Relaxed structures: P4/mmm TaRu(101) on Fm-3m Cu(100)

6 cells of TaRu(101) on 13 of Cu(100), with [010] along [015]; the film is strained by +0.1% and −0.3% in the plane and +0.2% along its normal. The learned potential PET-MAD placed the film on the substrate, for up to three pairs of terminations. DFT then relaxed up to 6 Å on each side of the interface, with the rest of the substrate held and the rest of the film rigid, and the same atoms of each slab alone.

The interface (91 Cu, 36 Ru and 36 Ta atoms), relaxed in r2SCAN+rVV10:
163
Lattice="-7.5718 -5.0479 0 5.0479 -7.5718 0 0 0 38.4" pbc="T T F"
Cu -2.524 -10.097 7.202
Cu 0 -10.097 7.202
Cu -5.048 -7.573 7.202
Cu -2.524 -7.573 7.202
Cu 0 -7.573 7.202
Cu 2.524 -7.573 7.202
Cu -5.048 -5.049 7.202
Cu -2.524 -5.049 7.202
Cu 0 -5.049 7.202
Cu 2.524 -5.049 7.202
Cu -2.524 -2.525 7.202
Cu 0 -2.525 7.202
Cu 0 -0.001 7.202
Cu -1.263 -11.359 8.92
Cu -3.787 -8.835 8.92
Cu -1.263 -8.835 8.92
Cu 1.261 -8.835 8.92
Cu -6.31 -6.311 8.92
Cu -3.787 -6.311 8.92
Cu -1.263 -6.311 8.92
Cu 1.261 -6.311 8.92
Cu 3.785 -6.311 8.92
Cu -3.787 -3.787 8.92
Cu -1.263 -3.787 8.92
Cu 1.261 -3.787 8.92
Cu -1.263 -1.263 8.92
Cu -2.523 -10.095 10.698
Cu 0.001 -10.095 10.698
Cu -5.047 -7.571 10.698
Cu -2.523 -7.571 10.698
Cu 0.001 -7.571 10.698
Cu 2.525 -7.571 10.698
Cu -7.571 -5.047 10.698
Cu -5.047 -5.047 10.698
Cu -2.523 -5.047 10.698
Cu 0.001 -5.047 10.698
Cu 2.525 -5.047 10.698
Cu -2.523 -2.523 10.698
Cu 0.001 -2.523 10.698
Cu -1.262 -11.358 12.452
Cu -3.786 -8.834 12.452
Cu -1.262 -8.834 12.452
Cu 1.262 -8.834 12.452
Cu -6.31 -6.31 12.452
Cu -3.786 -6.31 12.452
Cu -1.262 -6.31 12.452
Cu 1.262 -6.31 12.452
Cu 3.786 -6.31 12.452
Cu -3.786 -3.786 12.452
Cu -1.262 -3.786 12.452
Cu 1.262 -3.786 12.452
Cu -1.262 -1.262 12.452
Cu -2.522 -10.102 14.227
Cu -0.002 -10.093 14.232
Cu -5.053 -7.565 14.232
Cu -2.524 -7.574 14.205
Cu 0.002 -7.573 14.231
Cu 2.521 -7.565 14.227
Cu -5.049 -5.047 14.228
Cu -2.525 -5.048 14.224
Cu 0.001 -5.048 14.229
Cu 2.522 -5.043 14.217
Cu -2.525 -2.522 14.205
Cu 0.005 -2.53 14.231
Cu 0.002 -0.004 14.218
Cu -1.272 -11.371 16.004
Cu -3.778 -8.823 15.973
Cu -1.273 -8.843 15.991
Cu 1.272 -8.822 15.992
Cu -6.312 -6.31 16.01
Cu -3.778 -6.301 15.986
Cu -1.281 -6.329 15.983
Cu 1.271 -6.294 16.005
Cu 3.784 -6.31 15.983
Cu -3.769 -3.764 15.986
Cu -1.273 -3.793 15.984
Cu 1.264 -3.782 16.009
Cu -1.272 -1.273 15.972
Cu -2.545 -7.607 17.747
Cu -0.071 -5.09 17.737
Cu -4.982 -4.997 17.738
Cu 2.586 -4.977 17.739
Cu -2.505 -2.49 17.748
Cu -0.066 -0.069 17.737
Cu -2.524 -10.158 17.846
Cu -0.032 -10.07 17.767
Cu 0.029 -7.588 17.763
Cu -5.049 -7.499 17.822
Cu 2.521 -7.513 17.848
Cu 0.001 -2.594 17.818
Cu -2.526 -5.051 17.858
Ta -3.792 -8.659 19.858
Ta -1.267 -6.862 19.874
Ta 1.259 -5.305 19.886
Ta -6.317 -4.799 19.889
Ta -3.79 -3.238 19.871
Ta -1.263 -1.439 19.859
Ru 3.779 -6.308 19.994
Ru -3.799 -5.961 20.018
Ru -1.264 -4.127 20.015
Ru -1.275 -9.593 20.084
Ru 1.26 -8.062 20.086
Ru 1.255 -2.517 20.129
Ta -2.527 -5.048 22.149
Ta -2.527 -10.505 22.159
Ta -0.004 -8.836 22.186
Ru -2.532 -7.777 22.157
Ta 2.519 -7.163 22.161
Ta -5.049 -6.74 22.184
Ru -0.008 -6.094 22.152
Ru 2.534 -4.442 22.151
Ru -5.042 -4.014 22.15
Ta -0.006 -3.36 22.182
Ru -2.519 -2.329 22.155
Ru -0.014 -0.616 22.155
Ru -1.277 -9.665 24.315
Ru 1.25 -7.982 24.313
Ru 3.773 -6.3 24.309
Ru -3.796 -5.878 24.311
Ru -1.277 -4.198 24.313
Ru 1.248 -2.513 24.318
Ta -3.817 -8.585 24.496
Ta -1.298 -6.891 24.497
Ta 1.232 -5.217 24.5
Ta -6.346 -4.789 24.5
Ta -3.814 -3.118 24.496
Ta -1.297 -1.426 24.498
Ru -0.308 -11.116 26.711
Ta -2.831 -10.065 26.711
Ru 2.216 -9.434 26.711
Ta -0.308 -8.382 26.711
Ru 4.74 -7.751 26.711
Ru -2.831 -7.33 26.711
Ta 2.216 -6.699 26.711
Ta -5.356 -6.279 26.711
Ru -0.308 -5.648 26.711
Ta -2.832 -4.596 26.711
Ru 2.216 -3.965 26.711
Ta -0.308 -2.914 26.711
Ta -1.598 -11.91 28.992
Ta 0.926 -10.228 28.992
Ru -1.599 -9.174 28.978
Ta 3.45 -8.545 28.992
Ta -4.122 -8.124 28.992
Ru 0.925 -7.492 28.978
Ta -1.598 -6.442 28.992
Ru 3.449 -5.809 28.978
Ru -4.123 -5.388 28.978
Ta 0.926 -4.759 28.992
Ru -1.599 -3.705 28.978
Ru 0.925 -2.023 28.978
Ru -0.341 -11.065 31.032
Ru 2.182 -9.383 31.032
Ru 4.706 -7.7 31.032
Ru -2.865 -7.28 31.032
Ru -0.341 -5.597 31.032
Ru 2.182 -3.914 31.032
Ta -2.858 -10.014 31.248
Ta -0.334 -8.331 31.248
Ta 2.189 -6.649 31.248
Ta -5.382 -6.228 31.248
Ta -2.858 -4.545 31.248
Ta -0.334 -2.863 31.248

The strained slab of P4/mmm TaRu(101) alone (36 Ru and 36 Ta atoms), relaxed in r2SCAN+rVV10:
72
Lattice="-7.5718 -5.0479 0 5.0479 -7.5718 0 0 0 25.6" pbc="T T F"
Ta -3.802 -8.614 7.131
Ta -1.278 -6.931 7.131
Ta 1.246 -5.248 7.131
Ta -6.326 -4.828 7.131
Ta -3.802 -3.145 7.131
Ta -1.278 -1.462 7.131
Ru -1.266 -9.682 7.337
Ru 1.258 -8 7.336
Ru 3.782 -6.317 7.336
Ru -3.79 -5.896 7.336
Ru -1.266 -4.214 7.336
Ru 1.259 -2.531 7.336
Ru -2.522 -7.797 9.3
Ru 0.002 -6.114 9.3
Ru 2.526 -4.431 9.3
Ru -5.046 -4.011 9.3
Ru -2.522 -2.329 9.3
Ru 0.002 -0.646 9.3
Ta -2.547 -10.494 9.431
Ta -0.024 -8.812 9.432
Ta 2.5 -7.129 9.432
Ta -5.072 -6.709 9.431
Ta -2.548 -5.026 9.431
Ta -0.024 -3.344 9.431
Ta -4.058 -8.225 11.619
Ta -1.534 -6.543 11.619
Ta 0.989 -4.86 11.619
Ta -6.583 -4.44 11.619
Ta -4.059 -2.758 11.619
Ta -1.535 -1.075 11.619
Ru -1.564 -9.232 11.819
Ru 0.96 -7.549 11.819
Ru 3.484 -5.866 11.819
Ru -4.088 -5.446 11.819
Ru -1.564 -3.764 11.819
Ru 0.96 -2.081 11.819
Ru -0.331 -11.08 13.947
Ta -2.855 -10.029 13.947
Ru 2.192 -9.398 13.947
Ta -0.332 -8.346 13.947
Ru 4.716 -7.715 13.947
Ru -2.855 -7.294 13.947
Ta 2.192 -6.663 13.947
Ta -5.379 -6.243 13.947
Ru -0.331 -5.612 13.947
Ta -2.855 -4.56 13.947
Ru 2.192 -3.929 13.947
Ta -0.331 -2.877 13.947
Ta -1.622 -11.874 16.229
Ta 0.902 -10.192 16.229
Ru -1.623 -9.138 16.215
Ta 3.426 -8.509 16.229
Ta -4.146 -8.088 16.229
Ru 0.901 -7.455 16.215
Ta -1.622 -6.406 16.229
Ru 3.425 -5.773 16.215
Ru -4.147 -5.352 16.215
Ta 0.902 -4.723 16.229
Ru -1.623 -3.669 16.215
Ru 0.901 -1.987 16.215
Ru -0.365 -11.029 18.269
Ru 2.159 -9.347 18.269
Ru 4.683 -7.664 18.269
Ru -2.889 -7.243 18.269
Ru -0.365 -5.561 18.269
Ru 2.159 -3.878 18.269
Ta -2.882 -9.978 18.484
Ta -0.358 -8.295 18.484
Ta 2.166 -6.613 18.484
Ta -5.406 -6.192 18.484
Ta -2.882 -4.509 18.484
Ta -0.358 -2.827 18.484
